Relaxed point defects in YMg3N3 (P63/mmc)

Each is one defect in a periodic cell, named by the atoms that it adds and removes. Nearby atoms may have rearranged, and its site needn't be the most stable one. Unless it was free, the lattice is the bulk crystal's, which may come from another functional.

N in place of one Mg atom (Mg53N55Y18, charge -3), loosely relaxed in r2SCAN:
126
Lattice="10.3904 0 0 5.1952 8.9983 0 0 0 17.6898" pbc="T T T"
Y 10.419 0.089 0.234
Y 8.753 2.941 0.292
Y 12.036 2.911 0.263
N 2.095 0.782 1.183
N 8.662 6.994 1.344
N 8.401 0.921 1.43
N 5.196 0.996 1.355
N 3.457 3.99 1.445
N 6.902 4.011 1.429
N 10.338 4.259 1.411
N 5.198 6.998 1.435
N 12.119 6.996 1.372
N 1.024 1.393 1.92
Mg 3.549 1.932 2.322
Mg 6.804 1.952 2.336
Mg 5.189 4.998 2.318
Mg 8.637 5.119 2.335
Mg 12.085 5.085 2.334
Mg 7.018 7.952 2.32
Mg 10.374 8.008 2.345
Mg 13.763 7.984 2.33
Mg 1.456 1.153 4.049
Mg 8.735 1.094 4.074
Mg 10.348 3.886 4.1
Mg 3.423 3.986 4.294
Mg 6.918 3.999 4.332
Mg 5.181 7.035 4.302
N 3.384 1.97 4.363
N 6.895 1.991 4.387
N 5.167 5.01 4.383
N 8.644 5.021 4.387
N 12.071 4.993 4.386
N 10.372 8.002 4.429
N 13.829 8.041 4.382
N 6.907 8.07 4.364
Mg 5.152 1.01 4.5
Mg 8.624 7.024 4.501
Mg 12.113 7.002 4.466
N 10.269 2.064 4.739
Mg 3.316 1.992 6.42
Mg 7.02 1.991 6.436
Mg 8.708 4.919 6.438
Mg 12.047 4.924 6.441
Mg 5.165 5.012 6.428
Mg 6.857 8.129 6.421
Mg 13.879 8.105 6.437
Mg 10.386 7.999 6.492
Mg 10.354 2.017 6.622
N 5.177 0.999 7.407
N 3.428 3.995 7.432
N 6.927 3.995 7.431
N 5.176 7.028 7.433
N 8.647 7.009 7.404
N 12.106 7.006 7.418
N 1.707 1.012 7.561
N 8.639 1.003 7.588
N 10.375 4.011 7.586
Y 3.449 0.009 8.841
Y 5.177 2.999 8.791
Y 6.92 6.017 8.788
Y 13.834 6.01 8.812
Y 6.915 0.005 8.855
Y 10.382 0 8.915
Y 8.635 3.014 8.918
Y 12.118 3.01 8.915
Y 10.38 6.004 8.856
N 5.188 5.007 10.216
N 3.472 2.008 10.266
N 6.906 2.013 10.289
N 8.639 5.017 10.286
N 12.124 5.015 10.287
N 6.927 7.991 10.265
N 10.38 8.008 10.271
N 13.846 7.994 10.289
N 10.386 2.006 10.354
Mg 5.179 1.016 11.222
Mg 8.636 0.991 11.242
Mg 3.499 4.015 11.244
Mg 6.875 4.036 11.234
Mg 10.389 4.032 11.245
Mg 5.205 6.963 11.243
Mg 8.639 7.009 11.223
Mg 12.122 7 11.224
Mg 1.768 0.98 11.251
Mg 10.401 2 13.229
N 1.737 1.003 13.305
N 5.211 1.008 13.259
N 8.671 1.008 13.306
Mg 6.938 2.008 13.292
N 3.467 4.005 13.3
N 6.927 4.006 13.297
N 10.396 3.996 13.307
Mg 8.662 4.994 13.306
Mg 12.124 5.001 13.33
N 5.196 7 13.3
N 8.666 6.994 13.26
N 12.132 7.001 13.269
Mg 10.396 8.002 13.337
Mg 13.858 8.004 13.313
Mg 3.473 2.001 13.394
Mg 6.933 7.996 13.401
Mg 5.195 5.002 13.458
Mg 5.241 1.003 15.313
Mg 8.679 6.966 15.313
Mg 12.132 6.998 15.332
Mg 1.702 1.026 15.394
Mg 8.7 1.028 15.398
Mg 3.398 3.972 15.387
Mg 7.008 3.952 15.383
Mg 10.394 3.954 15.402
Mg 5.185 7.068 15.385
N 10.415 7.992 16.134
N 3.513 1.997 16.175
N 6.949 7.963 16.17
N 6.937 1.999 16.265
N 5.193 4.999 16.255
N 8.666 5 16.253
N 12.127 5.012 16.258
N 13.855 7.998 16.274
N 10.398 1.994 16.383
Y 5.191 2.978 17.64
Y 6.94 6.003 17.635
Y 8.712 8.962 17.56
Y 10.385 5.986 17.667
Y 13.835 5.999 17.666
Y 12.131 8.992 17.658

N in place of one Mg atom (Mg53N55Y18, charge +2, atomic moments summing to 0.7 μB), loosely relaxed in r2SCAN:
126
Lattice="10.3904 0 0 5.1952 8.9983 0 0 0 17.6898" pbc="T T T"
Y 0.001 -0.001 0.052
Y 1.735 3.001 0.051
Y 8.656 3.001 0.051
N 1.739 0.994 1.413
N 5.194 1.002 1.375
N 8.649 0.995 1.413
N 3.469 4.002 1.388
N 6.918 4.003 1.389
N 10.388 4.008 1.412
N 5.194 6.989 1.389
N 8.655 6.997 1.377
N 12.123 6.997 1.378
Mg 10.389 7.999 2.35
Mg 3.475 1.99 2.365
Mg 6.914 1.99 2.365
Mg 10.39 2 2.375
Mg 5.194 4.999 2.367
Mg 8.66 5.014 2.365
Mg 12.118 5.013 2.364
Mg 6.94 7.993 2.365
Mg 13.839 7.994 2.363
Mg 1.732 0.998 4.421
Mg 5.194 0.995 4.422
Mg 8.655 0.998 4.42
N 3.465 1.997 4.422
N 6.92 1.997 4.421
N 10.388 1.998 4.421
Mg 3.46 3.998 4.423
Mg 6.927 3.998 4.423
Mg 10.389 4.002 4.42
N 5.192 4.997 4.425
N 8.655 5.002 4.422
N 12.12 5.002 4.421
Mg 5.193 7 4.422
Mg 8.661 7.001 4.422
Mg 12.116 7.001 4.422
N 6.927 7.994 4.422
N 10.387 7.997 4.422
N 13.847 7.994 4.42
Mg 3.474 1.989 6.478
Mg 6.916 1.988 6.478
Mg 10.39 1.999 6.466
Mg 5.195 5 6.484
Mg 8.661 5.014 6.478
Mg 12.117 5.015 6.477
Mg 6.941 7.994 6.478
Mg 10.39 7.998 6.494
Mg 13.838 7.994 6.477
N 1.739 0.995 7.43
N 8.65 0.994 7.431
N 10.389 4.007 7.428
N 5.194 1.003 7.466
N 3.465 4.001 7.455
N 6.921 4 7.456
N 5.193 6.994 7.455
N 8.654 6.996 7.468
N 12.125 6.996 7.468
Y 0.002 0.004 8.795
Y 5.194 3.005 8.849
Y 8.663 3 8.793
Y 12.121 3.002 8.793
Y 3.466 0.001 8.865
Y 6.927 0.002 8.866
Y 3.469 5.998 8.85
Y 6.923 5.999 8.85
Y 10.392 5.998 8.863
N 10.393 2.003 10.136
N 3.437 1.996 10.323
N 6.958 1.996 10.324
N 5.199 5.002 10.266
N 8.681 4.982 10.322
N 12.105 4.982 10.324
N 6.923 8.029 10.323
N 10.395 8.001 10.278
N 13.864 8.03 10.323
Mg 1.622 1.067 11.132
Mg 8.774 1.068 11.133
Mg 10.393 3.873 11.131
Mg 5.197 1.014 11.207
Mg 3.467 4.003 11.201
Mg 6.929 4.003 11.201
Mg 5.198 7.001 11.201
Mg 8.654 6.997 11.208
Mg 12.135 6.997 11.21
N 5.199 1.016 13.264
N 1.262 1.283 13.268
N 9.139 1.28 13.268
Mg 3.421 2.043 13.267
Mg 6.973 2.043 13.265
N 10.395 2.005 13.268
N 10.398 3.454 13.268
N 3.47 4.005 13.265
N 6.93 4.005 13.266
Mg 8.649 4.946 13.267
Mg 12.137 4.944 13.266
Mg 5.199 5.003 13.265
N 5.2 7.001 13.265
N 8.657 6.999 13.266
N 12.135 6.998 13.267
Mg 6.876 8.018 13.265
Mg 10.396 8.005 13.266
Mg 13.912 8.019 13.268
Mg 5.198 1.013 15.321
Mg 3.468 4.004 15.33
Mg 6.928 4.003 15.33
Mg 5.199 6.999 15.33
Mg 8.654 6.998 15.324
Mg 12.133 6.996 15.324
Mg 1.622 1.068 15.404
Mg 8.774 1.069 15.403
Mg 10.394 3.872 15.404
N 3.44 1.997 16.208
N 6.956 1.996 16.207
N 8.681 4.982 16.21
N 12.106 4.981 16.209
N 6.922 8.029 16.21
N 13.866 8.028 16.206
N 5.198 5.002 16.269
N 10.394 8.003 16.254
N 10.393 2.003 16.401
Y 3.464 0.001 17.667
Y 6.929 0 17.665
Y 5.198 3.004 17.685
Y 3.466 6.001 17.685
Y 6.925 5.999 17.683
Y 10.392 6.002 17.667

N in place of one Mg atom (Mg53N55Y18, charge -2, atomic moments summing to 0.7 μB), loosely relaxed in r2SCAN:
126
Lattice="10.3904 0 0 5.1952 8.9983 0 0 0 17.6898" pbc="T T T"
Y 12.055 3.024 0.128
Y 10.401 0.087 0.188
Y 8.728 2.945 0.257
N 2.054 0.797 1.259
N 8.656 7.002 1.346
N 8.419 0.919 1.41
N 5.19 1.002 1.358
N 3.453 3.986 1.425
N 6.907 4.014 1.427
N 10.378 4.216 1.369
N 5.2 7.008 1.428
N 12.116 6.997 1.371
N 1.03 1.383 1.952
Mg 6.821 1.95 2.34
Mg 3.575 1.969 2.344
Mg 5.188 5 2.328
Mg 8.653 5.096 2.335
Mg 12.1 5.078 2.34
Mg 13.763 7.985 2.342
Mg 7.003 7.855 2.358
Mg 10.377 8.013 2.361
Mg 1.51 1.137 4.133
Mg 8.735 1.088 4.114
Mg 10.36 3.884 4.155
Mg 3.428 3.993 4.347
Mg 6.924 3.999 4.344
N 3.401 1.978 4.379
N 6.903 1.992 4.39
N 5.173 5.009 4.391
N 8.655 5.015 4.385
N 12.075 4.992 4.391
Mg 5.169 7.03 4.356
N 10.373 8.004 4.436
N 13.825 8.04 4.391
N 6.906 8.057 4.378
Mg 5.163 1.009 4.513
Mg 8.635 7.018 4.528
Mg 12.11 7.001 4.477
N 10.293 2.043 4.738
Mg 3.334 1.989 6.443
Mg 7.016 1.99 6.444
Mg 8.706 4.924 6.446
Mg 5.177 5.007 6.44
Mg 6.865 8.119 6.444
Mg 13.869 8.106 6.449
Mg 12.049 4.933 6.453
Mg 10.389 8.001 6.501
Mg 10.357 2.012 6.628
N 5.179 1 7.407
N 3.432 3.995 7.427
N 6.93 3.995 7.424
N 5.179 7.025 7.425
N 8.646 7.008 7.399
N 12.106 7.006 7.42
N 1.71 1.01 7.567
N 8.639 1.004 7.585
N 10.375 4.011 7.577
Y 3.45 0.009 8.842
Y 5.186 3 8.795
Y 6.922 6.008 8.794
Y 13.836 6.011 8.808
Y 6.918 0.008 8.857
Y 8.632 3.015 8.915
Y 12.117 3.012 8.911
Y 10.38 6.002 8.854
Y 15.573 8.996 8.913
N 5.187 5.007 10.217
N 3.471 2.008 10.273
N 6.905 2.01 10.291
N 10.384 2.006 10.348
N 8.642 5.019 10.288
N 12.123 5.016 10.289
N 6.927 7.991 10.267
N 10.381 8.006 10.272
N 13.843 7.992 10.29
Mg 1.756 0.984 11.238
Mg 5.182 1.013 11.215
Mg 8.635 0.991 11.236
Mg 3.497 4.021 11.231
Mg 6.876 4.03 11.224
Mg 10.386 4.028 11.235
Mg 5.199 6.965 11.232
Mg 8.641 7.009 11.214
Mg 12.121 6.999 11.22
Mg 10.393 2 13.21
N 1.731 1.005 13.298
N 5.199 1.008 13.26
N 8.664 1.006 13.3
Mg 3.463 2.004 13.329
Mg 6.931 2.006 13.282
N 3.466 4.007 13.294
N 6.923 4.005 13.286
N 10.387 3.998 13.299
Mg 8.653 4.999 13.277
Mg 12.119 4.997 13.295
N 5.192 7.003 13.291
N 8.659 6.998 13.255
N 12.126 6.998 13.272
Mg 10.389 8.001 13.303
Mg 13.853 8.003 13.292
Mg 5.196 5.006 13.423
Mg 6.926 8 13.35
Mg 5.226 1.013 15.307
Mg 8.663 6.97 15.302
Mg 12.129 7 15.326
Mg 1.702 1.016 15.377
Mg 8.689 1.024 15.381
Mg 3.421 3.978 15.366
Mg 6.996 3.957 15.363
Mg 10.366 3.966 15.374
Mg 5.189 7.067 15.368
N 3.481 2.003 16.236
N 6.943 7.97 16.198
N 10.396 7.993 16.164
N 6.932 2.002 16.264
N 5.192 5.001 16.254
N 8.658 5 16.257
N 12.126 4.985 16.284
N 13.856 7.997 16.278
N 10.398 1.998 16.381
Y 5.202 2.985 17.648
Y 6.935 5.989 17.622
Y 8.714 8.956 17.574
Y 10.385 6.01 17.66
Y 13.851 6.019 17.672
Y 12.127 8.996 17.66

Y in place of one N atom (Mg54N53Y19, charge +2), loosely relaxed in r2SCAN:
126
Lattice="10.3904 0 0 5.1952 8.9983 0 0 0 17.6898" pbc="T T T"
Y 6.962 6.019 0.034
N 1.788 1.019 1.224
N 10.436 4.034 1.224
N 3.482 4.009 1.349
N 5.194 1.017 1.538
N 8.715 1.029 1.527
N 6.952 3.996 1.46
N 5.206 7.019 1.461
N 8.681 7.009 1.476
N 12.137 6.986 1.532
Mg 10.574 2.103 2.082
Mg 6.929 2.014 2.293
Mg 3.341 2.086 2.297
Mg 12.136 4.851 2.296
Mg 5.196 4.998 2.34
Mg 8.75 4.952 2.335
Mg 10.395 7.997 2.312
Mg 13.866 7.988 2.293
Mg 6.932 8.096 2.333
Mg 5.033 1.072 4.089
Mg 12.106 6.818 4.102
Y 9.015 1.202 4.262
Mg 6.948 4.011 4.334
Mg 5.216 7.009 4.336
Mg 8.651 6.993 4.317
N 3.406 2.055 4.387
N 8.735 4.938 4.409
N 12.142 4.915 4.387
N 5.232 5.018 4.417
N 6.913 8.092 4.407
Mg 1.654 1.148 4.452
N 6.899 1.913 4.467
Mg 10.481 3.853 4.451
Mg 3.505 4.022 4.477
N 10.476 8.045 4.452
N 13.765 8.014 4.468
Mg 12.075 8.973 5.416
Mg 3.514 1.986 6.468
Mg 5.251 5.029 6.498
Mg 8.701 4.977 6.494
Mg 12.137 5.042 6.47
Mg 10.19 7.879 6.534
Mg 6.93 8.042 6.491
Mg 6.929 2.223 6.563
Mg 14.048 7.884 6.563
Mg 10.458 2.036 6.693
N 5.275 0.964 7.336
N 8.63 0.978 7.329
N 12.134 7.08 7.335
N 3.507 4.021 7.415
N 8.626 6.978 7.445
N 1.79 1.001 7.543
N 10.425 4.045 7.543
N 6.951 4.053 7.463
N 5.256 6.99 7.462
Y 6.941 0.007 8.802
Y 0.045 0.007 8.915
Y 3.481 0.023 8.898
Y 1.785 3.028 8.869
Y 5.212 3.031 8.896
Y 8.69 3.033 8.916
Y 3.5 5.995 8.895
Y 6.964 6.018 8.859
Y 10.42 5.998 8.898
N 6.954 2.021 10.249
N 13.886 8.009 10.25
N 3.511 2.019 10.263
N 10.415 2.012 10.257
N 5.216 5.011 10.266
N 8.694 5.014 10.283
N 12.164 5.029 10.264
N 6.961 8.02 10.282
N 10.425 8.015 10.259
Mg 1.766 1.033 11.226
Mg 5.24 1.009 11.215
Mg 8.67 1.005 11.213
Mg 3.488 4.012 11.228
Mg 6.953 4.014 11.22
Mg 10.438 4.01 11.226
Mg 5.223 7.014 11.22
Mg 8.698 7.019 11.219
Mg 12.156 7.031 11.217
Mg 5.229 5.018 13.236
Mg 8.689 5.019 13.234
Mg 6.96 8.013 13.233
N 1.767 1.017 13.263
N 5.235 1.018 13.266
N 8.686 1.016 13.265
Mg 3.502 2.016 13.285
Mg 6.959 2.021 13.26
Mg 10.419 2.015 13.286
N 3.501 4.02 13.264
N 6.958 4.02 13.272
N 10.423 4.02 13.263
Mg 12.156 5.023 13.285
N 5.229 7.015 13.272
N 8.693 7.019 13.269
N 12.158 7.024 13.267
Mg 10.424 8.017 13.263
Mg 13.889 8.015 13.26
Mg 1.769 0.98 15.297
Mg 5.234 1.014 15.312
Mg 8.674 1.009 15.311
Mg 3.528 4.035 15.297
Mg 6.95 4.036 15.321
Mg 10.393 4.04 15.296
Mg 5.24 7.001 15.321
Mg 8.674 7.006 15.316
Mg 12.156 7.024 15.313
N 3.523 2.013 16.235
N 10.404 2.007 16.228
N 12.165 5.041 16.232
N 6.952 1.999 16.309
N 5.228 5.018 16.313
N 8.674 5.025 16.288
N 6.96 7.998 16.288
N 10.437 8.023 16.297
N 13.867 8.021 16.307
Y 1.768 3.02 17.513
Y 0.036 0.011 17.641
Y 8.688 3.022 17.637
Y 3.484 0.021 17.662
Y 6.934 0.003 17.653
Y 5.211 3.022 17.673
Y 3.49 6.001 17.673
Y 10.422 6.001 17.658

Y in place of one N atom (Mg54N53Y19, charge +4), loosely relaxed in r2SCAN:
126
Lattice="10.3904 0 0 5.1952 8.9983 0 0 0 17.6898" pbc="T T T"
Y 6.96 6.014 0.039
Y 10.425 6.008 -0.001
N 1.784 1.027 1.339
N 10.443 4.022 1.334
N 3.489 4.006 1.352
N 5.199 1.014 1.496
N 6.948 3.996 1.464
N 5.209 7.015 1.465
N 8.682 7.009 1.504
N 12.135 6.99 1.533
N 8.76 1.059 1.762
Mg 10.625 2.131 2.124
Mg 6.859 2.034 2.293
Mg 3.405 2.076 2.303
Mg 12.162 4.883 2.3
Mg 5.19 4.99 2.336
Mg 8.731 4.959 2.347
Mg 13.865 7.931 2.286
Mg 10.399 8.02 2.324
Mg 6.938 8.07 2.342
Y 8.903 1.142 4.144
Mg 12.091 6.835 4.112
Mg 5.035 1.051 4.205
Mg 6.926 4.006 4.328
Mg 5.206 6.989 4.318
Mg 8.652 6.989 4.289
N 3.412 2.064 4.386
N 8.692 4.943 4.415
N 12.158 4.929 4.379
N 5.224 5.012 4.413
N 6.903 8.047 4.413
Mg 1.763 1.043 4.52
N 6.882 1.898 4.475
Mg 3.507 4.024 4.464
Mg 10.454 4.01 4.549
N 10.469 8.038 4.467
N 13.753 8.007 4.47
Mg 12.078 8.933 5.547
Mg 3.53 2.021 6.473
Mg 6.911 2.238 6.547
Mg 5.247 5.027 6.496
Mg 8.646 5.01 6.496
Mg 12.182 5.078 6.461
Mg 10.155 7.864 6.525
Mg 14.077 7.864 6.549
Mg 6.934 7.979 6.495
Mg 10.445 2.026 6.665
N 8.635 0.983 7.171
N 5.275 0.96 7.305
N 12.135 7.104 7.302
N 1.768 1.008 7.396
N 3.505 4.027 7.412
N 10.422 4.031 7.382
N 6.948 4.055 7.464
N 5.264 6.983 7.469
N 8.614 6.971 7.457
Y 6.946 0.008 8.786
Y 1.785 3.034 8.84
Y 3.478 0.025 8.87
Y 5.215 3.038 8.884
Y 8.682 3.05 8.903
Y 3.509 5.997 8.887
Y 6.957 6.012 8.879
Y 10.414 6 8.871
Y 5.255 8.993 8.912
N 3.501 2.016 10.219
N 6.966 2.022 10.213
N 10.415 2.016 10.207
N 12.154 5.023 10.217
N 10.425 8.017 10.207
N 13.892 8.021 10.218
N 5.21 5.008 10.267
N 8.704 5.007 10.255
N 6.956 8.033 10.258
Mg 1.77 1.044 11.214
Mg 5.244 1.009 11.205
Mg 8.672 1.009 11.208
Mg 3.481 4.008 11.222
Mg 6.95 4.009 11.223
Mg 10.443 4.009 11.214
Mg 5.217 7.01 11.225
Mg 8.706 7.027 11.213
Mg 12.153 7.034 11.205
Mg 5.228 5.017 13.232
Mg 8.691 5.018 13.226
Mg 6.959 8.017 13.223
N 1.765 1.02 13.257
N 5.234 1.018 13.26
N 8.69 1.018 13.266
Mg 3.5 2.016 13.28
Mg 6.962 2.019 13.266
Mg 10.419 2.016 13.276
N 3.498 4.02 13.257
N 6.961 4.019 13.272
N 10.424 4.019 13.259
Mg 12.155 5.021 13.276
N 5.229 7.018 13.273
N 8.694 7.019 13.271
N 12.158 7.023 13.261
Mg 10.424 8.017 13.268
Mg 13.888 8.018 13.262
Mg 1.766 0.986 15.295
Mg 5.228 1.019 15.309
Mg 8.686 1.013 15.32
Mg 3.529 4.038 15.288
Mg 6.956 4.041 15.318
Mg 10.396 4.036 15.299
Mg 5.246 7 15.319
Mg 8.674 7.005 15.324
Mg 12.156 7.014 15.311
N 3.51 2.01 16.251
N 6.968 1.998 16.331
N 10.407 2.007 16.287
N 5.233 5.021 16.309
N 8.685 5.014 16.332
N 12.157 5.034 16.258
N 6.954 8.013 16.329
N 10.442 8.026 16.324
N 13.873 8.03 16.338
Y 1.796 3.033 17.533
Y 5.246 8.996 17.65
Y 12.111 8.994 17.649
Y 3.491 0.025 17.681
Y 5.213 3.022 17.655
Y 8.682 3.036 17.655
Y 3.497 5.996 17.662

Y in place of one N atom (Mg54N53Y19, charge +6), loosely relaxed in r2SCAN:
126
Lattice="10.3904 0 0 5.1952 8.9983 0 0 0 17.6898" pbc="T T T"
Y 5.194 3.03 0.093
N 10.387 4.109 1.301
N 8.757 6.961 1.311
N 12.021 6.962 1.311
N 5.192 0.988 1.476
N 3.438 4.035 1.466
N 6.95 4.036 1.468
N 1.612 0.983 1.633
N 8.772 0.979 1.627
N 5.187 7.131 1.572
Mg 10.385 2.334 2.096
Mg 8.728 5.026 2.341
Mg 12.049 5.027 2.342
Mg 10.39 7.927 2.339
Mg 3.366 1.994 2.382
Mg 7.02 1.991 2.381
Mg 5.191 5.098 2.403
Mg 7.404 7.848 2.385
Mg 13.383 7.847 2.379
Y 5.196 8.833 3.047
Mg 5.193 1.01 4.244
Mg 3.47 4.007 4.272
Mg 6.916 4.008 4.268
N 3.506 2.045 4.449
N 6.876 2.047 4.448
N 8.622 5.003 4.424
N 12.153 5.003 4.424
N 6.851 7.986 4.423
N 10.387 8.01 4.421
N 13.926 7.988 4.423
N 5.192 4.922 4.471
Mg 8.693 6.977 4.703
Mg 12.087 6.979 4.695
Mg 10.389 4.31 4.827
Mg 2.11 0.855 4.945
Mg 8.278 0.859 4.944
Mg 5.194 6.797 4.868
Mg 3.626 2.137 6.532
Mg 6.759 2.139 6.531
Mg 5.194 4.826 6.545
Mg 8.491 4.945 6.52
Mg 12.287 4.946 6.519
Mg 10.389 8.119 6.494
Mg 6.899 7.915 6.599
Mg 13.878 7.916 6.597
Mg 10.39 1.99 6.716
N 1.763 0.991 7.15
N 8.627 0.993 7.153
N 10.389 4 7.155
N 5.194 6.931 7.293
N 8.651 6.993 7.299
N 12.129 6.994 7.307
N 5.194 1.037 7.49
N 3.493 3.987 7.523
N 6.895 3.989 7.523
Y 10.391 6.014 8.734
Y 3.486 0.003 8.832
Y 6.903 0.002 8.83
Y 1.777 3.016 8.896
Y 8.612 3.014 8.895
Y 3.476 5.976 8.886
Y 6.915 5.975 8.888
Y 5.193 8.961 8.917
Y 5.195 2.999 8.973
N 10.393 1.984 10.14
N 10.392 7.991 10.144
N 3.44 1.99 10.238
N 6.956 1.99 10.238
N 8.676 4.998 10.164
N 12.109 4.999 10.164
N 6.915 8.016 10.18
N 13.871 8.016 10.181
N 5.198 5.024 10.278
Mg 1.738 1 11.203
Mg 5.198 0.962 11.221
Mg 8.654 1 11.204
Mg 3.438 4.023 11.235
Mg 6.956 4.023 11.235
Mg 10.391 4.049 11.192
Mg 5.197 7.005 11.222
Mg 8.695 6.992 11.191
Mg 12.09 6.994 11.191
N 1.733 1.02 13.244
N 8.665 1.02 13.244
Mg 3.464 2.018 13.224
Mg 6.931 2.019 13.226
Mg 10.393 2.02 13.247
N 10.394 4.021 13.237
Mg 5.198 5.021 13.206
N 8.663 7.02 13.239
N 12.126 7.021 13.239
Mg 6.929 8.019 13.242
Mg 13.857 8.019 13.243
N 5.199 1.023 13.255
N 3.472 4.018 13.262
N 6.927 4.019 13.262
Mg 8.656 5.017 13.312
Mg 12.13 5.017 13.311
N 5.199 7.021 13.257
Mg 10.393 8.022 13.325
Mg 1.746 1.026 15.289
Mg 8.645 1.026 15.288
Mg 5.196 1.08 15.302
Mg 3.524 4.01 15.301
Mg 6.868 4.012 15.301
Mg 10.391 4.003 15.281
Mg 5.196 6.994 15.298
Mg 8.632 7.03 15.29
Mg 12.149 7.03 15.29
N 8.624 5.014 16.241
N 12.159 5.014 16.242
N 10.392 8.059 16.248
N 3.467 2.024 16.318
N 6.926 2.024 16.317
N 10.393 2.025 16.297
N 5.196 5.03 16.34
N 6.926 8.03 16.307
N 13.859 8.031 16.305
Y 3.505 0.027 17.619
Y 6.881 0.025 17.618
Y 10.387 0.015 17.574
Y 8.617 3.071 17.582
Y 12.16 3.07 17.583
Y 10.39 6.017 17.589
Y 13.833 6.003 17.648
Y 6.943 6.006 17.652

Y in place of one N atom (Mg54N53Y19, charge +3, atomic moments summing to 0.5 μB), loosely relaxed in r2SCAN:
126
Lattice="10.3904 0 0 5.1952 8.9983 0 0 0 17.6898" pbc="T T T"
Y 6.959 6.015 0.036
N 1.786 1.023 1.283
N 3.484 4.01 1.348
N 10.439 4.032 1.284
N 5.193 1.016 1.534
N 6.951 3.995 1.464
N 5.206 7.018 1.463
N 8.679 7.009 1.489
N 12.137 6.985 1.529
N 8.73 1.039 1.619
Mg 10.591 2.113 2.089
Mg 6.905 2.02 2.293
Mg 3.371 2.088 2.297
Mg 12.154 4.874 2.297
Mg 5.192 4.996 2.341
Mg 8.736 4.963 2.339
Mg 10.399 7.999 2.316
Mg 13.861 7.966 2.293
Mg 6.935 8.081 2.34
Mg 5.036 1.063 4.111
Mg 12.1 6.825 4.121
Y 8.963 1.173 4.21
Mg 6.938 4.009 4.331
Mg 5.211 7.001 4.332
Mg 8.651 6.993 4.313
N 3.412 2.061 4.384
N 8.718 4.939 4.411
N 12.151 4.919 4.384
N 5.23 5.017 4.417
N 6.906 8.076 4.41
Mg 1.707 1.104 4.477
N 6.892 1.908 4.469
Mg 10.47 3.922 4.477
Mg 3.509 4.023 4.481
N 10.474 8.044 4.458
N 13.76 8.011 4.469
Mg 12.073 8.97 5.46
Mg 3.529 1.995 6.467
Mg 5.251 5.029 6.498
Mg 8.678 4.992 6.493
Mg 12.153 5.052 6.468
Mg 10.181 7.874 6.531
Mg 6.932 8.015 6.493
Mg 6.918 2.23 6.558
Mg 14.05 7.872 6.558
Mg 10.45 2.032 6.677
N 5.274 0.962 7.326
N 8.626 0.978 7.259
N 12.131 7.082 7.325
N 3.506 4.021 7.411
N 8.621 6.975 7.446
N 1.781 1.005 7.474
N 10.422 4.035 7.474
N 6.952 4.055 7.465
N 5.258 6.989 7.465
Y 6.945 0.01 8.79
Y 0.052 0.003 8.91
Y 3.478 0.024 8.883
Y 1.784 3.027 8.852
Y 5.213 3.031 8.887
Y 8.689 3.04 8.91
Y 3.502 5.995 8.887
Y 6.96 6.016 8.868
Y 10.42 5.997 8.885
N 3.507 2.017 10.243
N 6.959 2.022 10.234
N 10.415 2.013 10.235
N 12.16 5.026 10.243
N 10.424 8.017 10.235
N 13.89 8.014 10.233
N 5.213 5.008 10.265
N 8.698 5.01 10.27
N 6.957 8.026 10.269
Mg 1.766 1.037 11.22
Mg 5.242 1.01 11.211
Mg 8.672 1.006 11.21
Mg 3.484 4.01 11.225
Mg 6.951 4.013 11.221
Mg 10.441 4.009 11.22
Mg 5.22 7.011 11.221
Mg 8.701 7.022 11.217
Mg 12.155 7.032 11.211
Mg 5.228 5.017 13.233
Mg 8.69 5.018 13.23
Mg 6.959 8.015 13.23
N 1.765 1.018 13.261
N 5.234 1.017 13.265
N 8.688 1.016 13.266
Mg 3.5 2.016 13.28
Mg 6.96 2.019 13.261
Mg 10.418 2.015 13.281
N 3.499 4.019 13.261
N 6.959 4.019 13.272
N 10.423 4.018 13.261
Mg 12.155 5.022 13.281
N 5.229 7.016 13.271
N 8.693 7.018 13.271
N 12.157 7.023 13.265
Mg 10.423 8.017 13.262
Mg 13.888 8.016 13.26
Mg 1.767 0.98 15.298
Mg 5.232 1.018 15.312
Mg 8.68 1.011 15.316
Mg 3.531 4.037 15.292
Mg 6.953 4.037 15.319
Mg 10.392 4.037 15.298
Mg 5.242 7 15.319
Mg 8.677 7.008 15.321
Mg 12.157 7.02 15.312
N 3.515 2.013 16.246
N 12.16 5.036 16.245
N 6.96 1.999 16.323
N 10.406 2.008 16.258
N 5.232 5.019 16.311
N 8.678 5.021 16.311
N 6.956 8.003 16.311
N 10.443 8.028 16.316
N 13.871 8.026 16.322
Y 1.782 3.027 17.527
Y 0.041 0.004 17.647
Y 8.684 3.03 17.647
Y 3.487 0.022 17.673
Y 6.937 0.003 17.661
Y 5.212 3.024 17.668
Y 3.494 5.999 17.668
Y 10.424 6.006 17.672
